Relaxed structures from a DFT study of an O vacancy near the interface of amorphous HfO2 on amorphous InGaZnO4

They can include metastable forms and reference structures, such as a clean host or a free molecule. Learned potentials proposed many of the starting structures, and made any amorphous part.

A periodic cell (Ga20Hf40In20O159Zn20, charge +2), relaxed in r2SCAN:
259
Lattice="11 0 0 0 11 0 0 0 26.3517" pbc="T T T"
O 7.856 1.02 0.029
O 6.027 8.398 0.08
In 1.738 9.315 0.208
O 5.202 0.071 0.437
O 4.381 5.702 0.429
Ga 0.907 4.352 0.713
O 3.43 8.255 0.679
In 9.493 2.166 0.81
O 10.416 5.581 0.848
Zn 5.251 2.005 0.946
O 0.203 7.997 1.128
Zn 6.878 7.32 1.437
O 7.637 9.772 1.527
O 7.14 5.31 1.617
In 9.73 9.687 1.742
In 1.923 1.069 1.849
In 4.886 9.542 1.788
O 0.793 10.312 1.867
Zn 7.267 0.576 2.043
O 0.875 2.904 2.031
O 1.821 5.42 2.013
O 8.731 7.365 2.015
Ga 8.972 5.437 2.063
O 3.699 2.174 2.17
In 3.627 6.586 2.186
O 6.638 2.388 2.329
Ga 0.652 6.834 2.492
O 9.287 0.873 2.597
O 9.257 3.654 2.592
Zn 6.11 4.153 2.831
O 5.37 7.712 2.756
O 3.269 10.491 2.785
Zn 2.886 3.751 2.899
O 1.989 7.871 3.177
O 5.868 10.829 3.391
O 4.473 4.847 3.46
Ga 1.747 9.678 3.547
O 10.404 6.011 3.625
Zn 4.301 0.978 3.659
Zn 8.162 2.437 3.786
In 0.079 3.903 3.774
O 10.153 9.278 3.871
O 1.24 0.6 4.098
In 8.934 7.618 4.121
O 7.596 5.999 4.4
In 10.197 0.363 4.545
O 1.948 3.991 4.618
In 5.737 7.173 4.735
Ga 6.856 10.35 4.827
O 3.653 6.78 4.924
O 6.786 3.229 4.978
O 7.283 8.607 5.03
O 10.189 2.619 5.136
O 8.182 0.64 5.212
O 3.769 1.812 5.332
O 2.194 9.52 5.423
In 3.637 4.756 5.542
Ga 7.24 4.812 5.75
Zn 5.473 2.129 6.014
In 2.08 0.725 6.058
Ga 3.012 8.001 6.06
O 5.972 0.047 6.306
O 5.63 5.58 6.285
O 10.945 10.742 6.482
O 4.735 8.429 6.742
Ga 10.61 3.022 6.879
Zn 0.676 9.041 6.859
Ga 7.744 0.93 7.064
O 8.26 4.847 7.24
O 1.679 7.449 7.225
O 0.067 4.756 7.366
Ga 4.879 10.119 7.471
O 0.997 1.931 7.584
O 3.233 4.557 7.581
O 9.161 2.15 7.713
O 6.418 2.163 7.699
Zn 5.58 6.91 7.728
O 3.157 10.77 7.705
Zn 1.699 5.663 8.06
O 8.471 10.554 8.064
Ga 9.649 5.537 8.214
In 10.379 0.44 8.436
O 7.214 7.233 8.714
In 7.608 3.495 8.831
O 0.641 9.629 8.88
O 5.755 10.409 9.045
Zn 1.991 2.316 9.171
Ga 4.128 4.566 9.278
O 4.469 6.468 9.253
In 7.547 9.178 9.28
Ga 2.434 10.085 9.29
O 10.31 6.85 9.377
Zn 5.497 1.396 9.451
O 3.91 2.704 9.552
O 9.206 4.483 9.715
O 6.028 4.494 10.029
O 3.647 8.932 10.007
O 2.338 5.431 10.116
Ga 10.915 8.487 10.159
O 2.167 0.523 10.323
O 7.192 2.069 10.312
O 10.108 0.976 10.4
In 6.286 6.593 10.578
Ga 3.136 7.17 10.561
O 9.24 9.091 10.65
Ga 9.615 5.862 10.869
O 1.326 2.776 10.953
O 1.401 7.926 11.104
O 6.475 8.753 11.101
Ga 4.935 9.863 11.118
O 5.073 0.704 11.296
In 8.348 0.722 11.37
Zn 0.651 0.639 11.577
In 3.389 1.873 11.584
Ga 1.655 4.426 11.646
O 8.109 6.4 11.699
Zn 6.652 3.329 11.756
O 10.865 5.089 11.926
O 4.506 6.758 11.889
O 3.43 3.945 12.184
O 0.234 9.92 12.518
In 8.526 8.509 12.587
In 9.944 3.235 12.739
O 4.223 9.441 12.78
O 8.018 2.276 12.852
Ga 4.409 5.256 12.919
Ga 1.048 8.317 12.98
O 7.913 10.571 12.992
O 10.821 1.484 13.227
O 6.137 4.545 13.158
O 2.659 1.02 13.327
O 10.361 7.464 13.323
O 1.974 6.657 13.45
Zn 5.498 8.292 13.518
O 1.068 3.892 13.625
Zn 7.699 5.833 13.794
O 7.199 7.678 13.895
Zn 10.364 10.677 14.006
O 9.334 4.675 14.081
Hf 0.193 5.752 14.208
Zn 3.293 10.327 14.173
Hf 1.48 2.099 14.522
Hf 7.411 0.948 14.625
O 4.234 5.535 14.743
O 1.831 8.857 14.719
O 5.661 2.253 15.048
Hf 2.973 7.147 15.282
O 4.682 8.243 15.329
O 8.987 10.874 15.347
Hf 5.629 4.229 15.423
O 0.692 0.317 15.522
O 8.441 2.359 15.695
O 7.294 5.212 15.73
O 6.114 10.83 15.732
O 2.909 2.665 15.85
O 1.62 5.675 15.844
O 0.096 2.785 15.939
O 10.171 6.038 15.974
O 3.349 10.758 16.059
Hf 9.168 4.269 16.252
Hf 4.538 1.272 16.534
Hf 9.995 1.161 16.571
Hf 1.296 9.735 16.741
Hf 5.841 9.033 16.79
O 7.511 8.032 16.927
O 2.399 7.864 17.136
O 10.807 8.265 17.142
O 5.327 4.236 17.34
Hf 1.767 3.359 17.508
Hf 0.6 6.423 17.495
O 10.879 4.335 17.664
O 10.488 10.609 17.808
O 5.082 7.396 17.902
O 5.858 1.459 18.038
O 8.283 4.598 17.996
Hf 6.743 6.104 18.149
Hf 9.03 8.742 18.139
O 9.326 1.982 18.289
O 3.462 2.25 18.261
O 2.247 10.261 18.356
O 5.098 9.913 18.523
O 7.955 10.395 18.54
O 2.111 5.139 18.568
O 1.019 1.992 18.682
Hf 3.543 8.489 19.014
Hf 5.207 3.2 19.161
O 8.113 7.172 19.198
Hf 9.835 3.769 19.326
O 10.581 6.113 19.334
Hf 9.669 0.411 19.635
Hf 6.31 0.243 19.747
Hf 2.555 0.835 19.687
O 5.835 5.273 19.694
O 1.653 7.753 19.669
O 9.973 8.936 19.966
O 6.839 2.491 20.16
O 4.555 1.267 20.372
Hf 1.385 5.755 20.399
O 0.51 0.159 20.61
O 8.642 4.771 20.559
O 2.99 9.909 20.608
O 0.425 4.024 20.74
O 4.259 7.584 20.654
O 9.693 2.186 20.754
O 4.14 3.826 20.782
O 8.106 0.155 20.909
Hf 9.253 6.686 20.922
Hf 0.789 9.114 21.03
O 2.264 1.983 21.387
O 5.975 9.915 21.44
Hf 4.669 5.71 21.581
Hf 7.514 3.541 21.725
O 0.161 7.014 21.752
O 7.882 7.816 21.848
Hf 0.376 2.223 21.871
O 2.549 5.936 22
Hf 4.167 9.213 22.247
Hf 4.115 2.326 22.311
O 6.508 5.204 22.28
Hf 7.883 9.764 22.377
O 2.066 8.687 22.6
O 10.069 9.533 22.556
O 4.014 0.213 22.828
O 6.153 2.403 22.865
O 8.961 5.657 22.879
O 5.074 7.389 23.096
O 8.708 2.907 23.233
O 4.149 4.279 23.197
O 0.61 0.806 23.453
O 0.405 3.39 23.522
Hf 1.51 6.966 23.458
Hf 7.248 6.715 23.563
O 8.52 0.127 23.979
O 7.279 8.748 24.115
O 3.262 2.117 24.292
Hf 9.709 4.412 24.335
Hf 10.399 10.405 24.344
O 6.119 0.27 24.524
Hf 7.327 1.945 24.525
O 3.923 9.257 24.516
O 0.073 6.031 24.606
O 2.93 6.316 24.706
Hf 4.123 0.231 24.845
O 5.875 5.824 24.867
O 0.599 8.622 24.887
Hf 1.206 2.055 24.997
Hf 3.999 4.335 25.157
O 8.462 6.323 25.288
Hf 4.551 7.4 25.288
O 8.283 3.538 25.618
O 5.58 3.05 25.695
Hf 7.255 10.008 25.776
O 10.789 0.79 25.929
O 10.777 3.333 25.934
Hf 10.122 7.271 25.889
O 9.299 9.272 25.893
O 2.278 3.675 26.017
O 2.381 0.386 26.102
Zn 6.83 4.732 26.158

A periodic cell (Ga20Hf40In20O159Zn20, charge +1, net moment 1 μB), relaxed in r2SCAN:
259
Lattice="11 0 0 0 11 0 0 0 26.3517" pbc="T T T"
O 7.865 1.035 0.038
O 6.048 8.411 0.087
In 1.718 9.328 0.222
O 5.176 0.095 0.446
O 4.383 5.712 0.429
Ga 0.879 4.359 0.708
O 3.429 8.273 0.657
Zn 5.21 2.031 0.949
In 9.508 2.192 0.857
O 10.384 5.623 0.902
O 0.212 7.983 1.107
O 7.628 9.777 1.523
O 7.191 5.472 1.629
Zn 6.994 7.542 1.583
In 4.825 9.579 1.795
In 9.696 9.568 1.838
O 0.728 10.326 1.83
In 1.875 1.067 1.881
Zn 7.243 0.603 2.026
O 0.762 2.872 1.982
O 1.846 5.391 1.979
O 3.656 2.174 2.171
Ga 8.981 5.541 2.248
In 3.631 6.62 2.187
O 6.612 2.45 2.284
O 8.799 7.486 2.323
Ga 0.648 6.789 2.463
O 9.22 0.91 2.636
O 9.217 3.693 2.63
Zn 6.135 4.242 2.728
O 5.356 7.771 2.758
O 3.191 10.472 2.799
Zn 2.935 3.791 2.874
O 1.974 7.856 3.134
O 4.508 4.895 3.432
O 5.846 10.869 3.379
Ga 1.606 9.65 3.555
Zn 4.231 0.957 3.676
O 10.473 5.946 3.653
Zn 8.109 2.453 3.762
In 0.092 3.859 3.782
O 10.356 9.325 3.915
O 1.219 0.642 4.085
O 7.645 5.976 4.394
In 9.153 7.61 4.527
In 10.181 0.412 4.562
O 1.99 3.999 4.577
In 5.786 7.167 4.704
Ga 6.831 10.351 4.816
O 3.674 6.816 4.914
O 6.765 3.177 5.007
O 7.287 8.62 5.014
O 8.167 0.621 5.227
O 10.204 2.62 5.171
O 3.735 1.766 5.356
O 2.134 9.503 5.415
In 3.645 4.796 5.531
Ga 7.232 4.781 5.717
Zn 5.438 2.107 6.028
In 2.039 0.68 6.066
Ga 3.006 8.022 6.063
O 5.959 0.037 6.313
O 5.632 5.579 6.261
O 10.944 10.747 6.485
O 4.725 8.431 6.764
Zn 0.516 8.932 6.756
Ga 10.592 3.035 6.916
Ga 7.729 0.921 7.064
O 8.238 4.809 7.216
O 1.695 7.454 7.242
O 0.044 4.772 7.369
Ga 4.872 10.117 7.483
O 0.979 1.931 7.605
O 3.231 4.56 7.572
O 6.397 2.144 7.717
O 9.145 2.136 7.723
Zn 5.579 6.903 7.71
O 3.154 10.77 7.708
Zn 1.683 5.661 8.025
Ga 9.6 5.622 8.137
O 8.457 10.557 8.083
In 10.378 0.426 8.43
O 7.227 7.203 8.7
In 7.617 3.484 8.817
O 0.62 9.615 8.859
O 5.749 10.388 9.065
Zn 1.994 2.289 9.172
Ga 4.119 4.558 9.269
O 4.483 6.456 9.252
In 7.552 9.151 9.266
Ga 2.407 10.056 9.261
O 10.309 6.859 9.373
Zn 5.505 1.393 9.45
O 3.905 2.696 9.554
O 9.203 4.514 9.651
O 6.024 4.473 10.037
O 3.634 8.916 9.994
O 2.352 5.415 10.126
Ga 10.912 8.483 10.143
O 2.174 0.49 10.323
O 7.206 2.062 10.313
O 10.111 0.977 10.401
In 6.294 6.568 10.566
Ga 3.137 7.158 10.551
O 9.237 9.097 10.653
Ga 9.625 5.842 10.834
O 1.336 2.751 10.964
O 1.395 7.915 11.1
O 6.475 8.728 11.092
Ga 4.936 9.854 11.082
O 5.086 0.697 11.296
In 8.347 0.697 11.358
Zn 0.652 0.625 11.566
In 3.392 1.85 11.578
Ga 1.662 4.408 11.643
Zn 6.653 3.313 11.748
O 8.123 6.378 11.69
O 10.861 5.065 11.913
O 4.511 6.745 11.891
O 3.431 3.92 12.203
O 0.24 9.915 12.523
In 8.522 8.489 12.575
In 9.944 3.22 12.727
O 4.225 9.434 12.754
O 8.021 2.256 12.854
Ga 4.415 5.237 12.911
Ga 1.049 8.308 12.97
O 7.926 10.557 12.996
O 10.83 1.477 13.232
O 6.143 4.527 13.159
O 2.677 1.011 13.335
O 10.364 7.455 13.326
O 1.974 6.647 13.449
Zn 5.49 8.262 13.476
O 1.071 3.886 13.625
Zn 7.706 5.817 13.775
O 7.193 7.659 13.882
Zn 10.361 10.67 14.002
O 9.339 4.66 14.079
Hf 0.193 5.743 14.201
Zn 3.307 10.309 14.161
Hf 1.487 2.092 14.512
Hf 7.423 0.941 14.619
O 4.237 5.523 14.738
O 1.836 8.848 14.715
O 5.671 2.246 15.047
Hf 2.975 7.136 15.273
O 4.684 8.232 15.305
Hf 5.635 4.222 15.418
O 8.996 10.87 15.351
O 0.702 0.311 15.523
O 8.452 2.352 15.695
O 7.299 5.206 15.724
O 6.122 10.824 15.725
O 2.916 2.655 15.847
O 1.622 5.664 15.842
O 0.112 2.779 15.942
O 10.174 6.032 15.97
O 3.365 10.741 16.052
Hf 9.171 4.264 16.248
Hf 4.543 1.264 16.527
Hf 10.008 1.157 16.572
Hf 1.304 9.726 16.733
Hf 5.837 9.024 16.769
O 7.514 8.04 16.919
O 2.403 7.856 17.13
O 10.81 8.261 17.138
O 5.333 4.231 17.337
Hf 1.768 3.353 17.5
Hf 0.604 6.418 17.49
O 10.88 4.331 17.662
O 10.493 10.603 17.808
O 5.083 7.387 17.887
O 5.86 1.453 18.032
O 8.285 4.594 17.993
Hf 6.743 6.097 18.145
Hf 9.033 8.741 18.136
O 9.333 1.98 18.288
O 3.465 2.248 18.257
O 2.255 10.258 18.346
O 5.107 9.903 18.512
O 7.966 10.396 18.542
O 2.112 5.136 18.564
O 1.023 1.983 18.672
Hf 3.548 8.486 19.01
Hf 5.208 3.194 19.159
O 8.115 7.168 19.19
Hf 9.837 3.769 19.327
O 10.583 6.111 19.331
Hf 9.672 0.41 19.633
Hf 6.313 0.238 19.744
Hf 2.562 0.831 19.682
O 5.838 5.269 19.689
O 1.655 7.753 19.664
O 9.976 8.93 19.964
O 6.843 2.484 20.152
O 4.559 1.264 20.364
Hf 1.388 5.755 20.396
O 0.515 0.154 20.604
O 8.643 4.767 20.558
O 4.263 7.576 20.643
O 3 9.908 20.601
O 0.431 4.021 20.731
O 9.695 2.185 20.757
O 4.147 3.822 20.783
O 8.11 0.16 20.907
Hf 9.257 6.684 20.92
Hf 0.791 9.111 21.032
O 2.269 1.983 21.376
O 5.982 9.916 21.431
Hf 4.673 5.708 21.586
Hf 7.514 3.528 21.724
O 0.167 7.017 21.748
O 7.891 7.824 21.838
Hf 0.383 2.214 21.869
O 2.553 5.933 21.996
Hf 4.179 9.216 22.247
Hf 4.115 2.327 22.317
O 6.516 5.199 22.274
Hf 7.898 9.772 22.381
O 2.078 8.685 22.591
O 10.072 9.544 22.556
O 4.021 0.214 22.824
O 6.147 2.403 22.858
O 8.969 5.669 22.867
O 5.088 7.384 23.079
O 8.69 2.907 23.248
O 4.152 4.283 23.204
O 0.613 0.804 23.445
O 0.395 3.386 23.509
Hf 7.248 6.725 23.546
Hf 1.529 6.968 23.461
O 8.512 0.113 23.993
O 7.264 8.753 24.102
O 3.25 2.111 24.28
Hf 9.697 4.411 24.33
Hf 10.393 10.416 24.36
O 6.113 0.289 24.542
O 3.948 9.258 24.497
Hf 7.29 1.985 24.566
O 0.095 6.014 24.602
O 2.95 6.334 24.699
Hf 4.113 0.233 24.85
O 5.885 5.833 24.863
O 0.607 8.623 24.872
Hf 1.198 2.067 24.996
Hf 4.01 4.35 25.172
O 8.476 6.332 25.269
Hf 4.578 7.416 25.306
O 8.261 3.574 25.622
O 5.575 3.051 25.682
Hf 7.268 10.018 25.768
O 10.773 0.824 25.903
O 10.755 3.365 25.916
Hf 10.149 7.267 25.863
O 9.297 9.248 25.894
O 2.269 3.685 26.008
O 2.368 0.388 26.096
Zn 6.921 4.871 26.182

A periodic cell (Ga20Hf40In20O159Zn20, charge +2), relaxed in r2SCAN:
259
Lattice="11 0 0 0 11 0 0 0 26.3517" pbc="T T T"
O 7.865 1.034 0.041
O 6.033 8.416 0.102
In 1.736 9.335 0.232
O 4.389 5.718 0.444
O 5.204 0.085 0.455
Ga 0.912 4.371 0.722
O 3.434 8.276 0.697
In 9.498 2.18 0.821
O 10.421 5.61 0.85
Zn 5.249 2.016 0.957
O 0.188 8.02 1.149
Zn 6.888 7.357 1.468
O 7.652 9.789 1.543
O 7.144 5.34 1.652
In 4.885 9.561 1.812
In 9.735 9.683 1.784
In 1.927 1.09 1.863
O 0.793 10.331 1.899
O 0.883 2.928 2.047
O 1.829 5.445 2.016
Zn 7.275 0.595 2.054
Ga 8.986 5.461 2.068
O 8.722 7.381 2.095
O 3.704 2.198 2.191
In 3.638 6.606 2.203
O 6.655 2.414 2.321
Ga 0.662 6.855 2.508
O 9.284 0.905 2.637
O 9.264 3.676 2.582
Zn 6.092 4.154 2.825
O 5.378 7.725 2.786
O 3.271 10.523 2.809
Zn 2.879 3.777 2.908
O 1.993 7.897 3.192
O 5.872 10.864 3.398
O 4.478 4.86 3.48
O 10.42 6.024 3.639
Ga 1.758 9.704 3.579
Zn 4.302 1.01 3.688
Zn 8.173 2.47 3.795
In 0.064 3.913 3.79
O 10.163 9.296 3.93
O 1.234 0.642 4.124
In 8.955 7.615 4.187
In 10.197 0.397 4.582
O 1.931 4.01 4.627
O 7.661 5.98 4.603
In 5.759 7.128 4.755
Ga 6.854 10.353 4.829
O 3.666 6.782 4.927
O 6.779 3.182 5.005
O 7.269 8.608 5.013
O 10.102 2.717 5.185
O 8.191 0.619 5.257
O 3.764 1.87 5.36
O 2.237 9.546 5.442
In 3.609 4.761 5.568
Ga 7.202 4.715 5.865
In 2.064 0.812 6.088
Zn 5.473 2.098 6.074
Ga 3.025 7.995 6.072
O 5.945 0.031 6.301
O 5.598 5.526 6.325
O 0.014 10.828 6.521
O 4.76 8.368 6.791
Zn 0.698 9.094 6.836
Ga 10.482 3.195 6.934
Ga 7.744 0.906 7.097
O 1.642 7.471 7.192
O 8.142 4.697 7.443
O 10.741 4.994 7.424
Ga 4.867 10.082 7.464
O 0.941 2.111 7.553
O 3.116 4.656 7.594
O 6.443 2.134 7.745
Zn 5.747 6.877 7.738
O 3.159 10.785 7.717
O 9.163 2.149 7.781
Zn 1.508 5.689 8.031
Ga 9.23 6.08 7.992
O 8.528 10.542 8.058
O 7.706 7.243 8.217
In 10.41 0.481 8.477
O 0.606 9.588 8.883
In 7.747 3.345 9.028
O 5.806 10.316 9.005
Zn 1.952 2.42 9.133
Ga 4.105 4.601 9.247
In 7.613 9.11 9.217
O 4.683 6.453 9.273
Ga 2.394 10.09 9.283
Zn 5.453 1.357 9.396
O 10.279 6.748 9.407
O 3.886 2.738 9.488
O 3.601 8.901 9.965
O 6.108 4.421 10.091
O 2.412 5.479 10.082
O 2.044 0.56 10.247
Ga 10.896 8.437 10.173
O 10.068 0.974 10.446
O 7.113 1.876 10.357
O 9.11 3.982 10.536
Ga 3.132 7.177 10.588
O 9.236 9.092 10.644
In 6.271 6.445 10.782
O 1.294 2.849 10.914
Ga 9.681 5.702 10.859
O 6.445 8.591 10.914
Ga 4.949 9.775 11.036
O 4.914 0.612 11.15
O 1.39 7.931 11.125
In 8.314 0.58 11.402
In 3.324 1.857 11.521
Zn 0.622 0.591 11.597
O 8.208 6.451 11.611
Ga 1.718 4.46 11.651
Zn 6.674 3.247 11.784
O 0.048 5.261 11.95
O 4.457 6.729 11.921
O 3.491 3.923 12.109
In 9.875 3.192 12.419
O 0.193 9.892 12.531
In 8.627 8.442 12.624
O 4.319 9.437 12.76
O 7.938 2.135 12.897
Ga 4.393 5.219 12.956
Ga 1.052 8.302 13.012
O 7.847 10.428 13.006
O 6.152 4.556 13.127
O 10.793 1.533 13.193
O 2.612 0.99 13.273
O 10.39 7.463 13.409
O 2.021 6.66 13.466
O 1.197 3.893 13.595
Zn 5.564 8.326 13.575
Zn 7.78 5.742 13.752
O 7.214 7.566 13.814
O 9.405 4.563 13.964
Zn 10.373 10.702 14.014
Zn 3.309 10.323 14.128
Hf 0.237 5.683 14.163
Hf 1.455 2.112 14.48
Hf 7.406 0.929 14.629
O 1.871 8.861 14.708
O 4.249 5.497 14.771
O 5.647 2.236 15.06
Hf 2.994 7.132 15.292
O 4.715 8.216 15.349
O 8.985 10.856 15.338
Hf 5.668 4.208 15.428
O 0.679 0.3 15.507
O 8.418 2.322 15.725
O 7.355 5.153 15.66
O 6.09 10.806 15.738
O 2.894 2.616 15.842
O 1.646 5.646 15.843
O 0.088 2.774 15.921
O 10.185 5.982 15.92
O 3.338 10.735 16.033
Hf 9.189 4.229 16.212
Hf 4.525 1.244 16.532
Hf 9.993 1.142 16.567
Hf 1.314 9.729 16.728
Hf 5.858 9.025 16.817
O 7.524 8.014 16.926
O 2.4 7.857 17.134
O 10.807 8.246 17.118
O 5.39 4.271 17.351
Hf 1.773 3.347 17.49
Hf 0.587 6.396 17.457
O 10.887 4.318 17.658
O 10.491 10.592 17.807
O 5.094 7.395 17.928
O 5.857 1.46 18.038
O 8.307 4.602 17.968
Hf 9.046 8.737 18.137
Hf 6.755 6.096 18.173
O 9.338 1.971 18.291
O 3.474 2.265 18.26
O 2.26 10.266 18.348
O 5.097 9.919 18.533
O 7.953 10.383 18.532
O 2.113 5.136 18.558
O 1.032 1.977 18.666
Hf 3.546 8.491 19.023
Hf 5.216 3.201 19.16
O 8.123 7.178 19.21
Hf 9.831 3.767 19.314
O 10.589 6.121 19.322
Hf 9.681 0.406 19.637
Hf 6.316 0.248 19.746
Hf 2.56 0.838 19.687
O 5.85 5.278 19.718
O 1.667 7.764 19.685
O 9.985 8.944 19.968
O 6.846 2.496 20.163
O 4.561 1.272 20.374
Hf 1.389 5.759 20.38
O 0.52 0.164 20.613
O 8.645 4.776 20.553
O 2.994 9.916 20.614
O 0.425 4.029 20.733
O 4.269 7.592 20.667
O 9.7 2.186 20.754
O 4.156 3.828 20.788
O 8.114 0.153 20.904
Hf 9.263 6.689 20.923
Hf 0.8 9.118 21.037
O 2.269 1.992 21.387
O 5.983 9.923 21.449
Hf 4.675 5.714 21.59
Hf 7.52 3.551 21.73
O 0.167 7.021 21.751
Hf 0.38 2.235 21.872
O 7.899 7.824 21.86
O 2.552 5.931 21.993
Hf 4.12 2.331 22.315
O 6.514 5.211 22.296
Hf 4.178 9.221 22.253
Hf 7.891 9.773 22.384
O 2.077 8.688 22.609
O 10.076 9.544 22.569
O 4.02 0.221 22.837
O 6.159 2.411 22.871
O 8.965 5.658 22.882
O 5.082 7.396 23.107
O 8.713 2.915 23.241
O 4.154 4.286 23.206
Hf 1.527 6.962 23.449
O 0.614 0.82 23.461
O 0.409 3.401 23.527
Hf 7.255 6.727 23.57
O 8.522 0.138 23.99
O 7.276 8.762 24.124
O 3.265 2.125 24.301
Hf 9.714 4.424 24.34
Hf 10.403 10.419 24.354
O 6.122 0.288 24.543
Hf 7.329 1.962 24.535
O 3.935 9.267 24.526
O 0.086 6.042 24.603
O 2.944 6.326 24.712
Hf 4.127 0.24 24.856
O 5.887 5.839 24.885
O 0.611 8.64 24.901
Hf 1.21 2.071 25.003
Hf 4.005 4.35 25.166
O 8.478 6.35 25.291
Hf 4.561 7.415 25.302
O 8.282 3.562 25.625
O 5.585 3.067 25.709
Hf 7.265 10.021 25.787
O 10.796 0.808 25.941
O 10.782 3.351 25.945
Hf 10.142 7.291 25.88
O 9.305 9.284 25.903
O 2.284 3.69 26.027
O 2.387 0.399 26.121
Zn 6.834 4.752 26.186
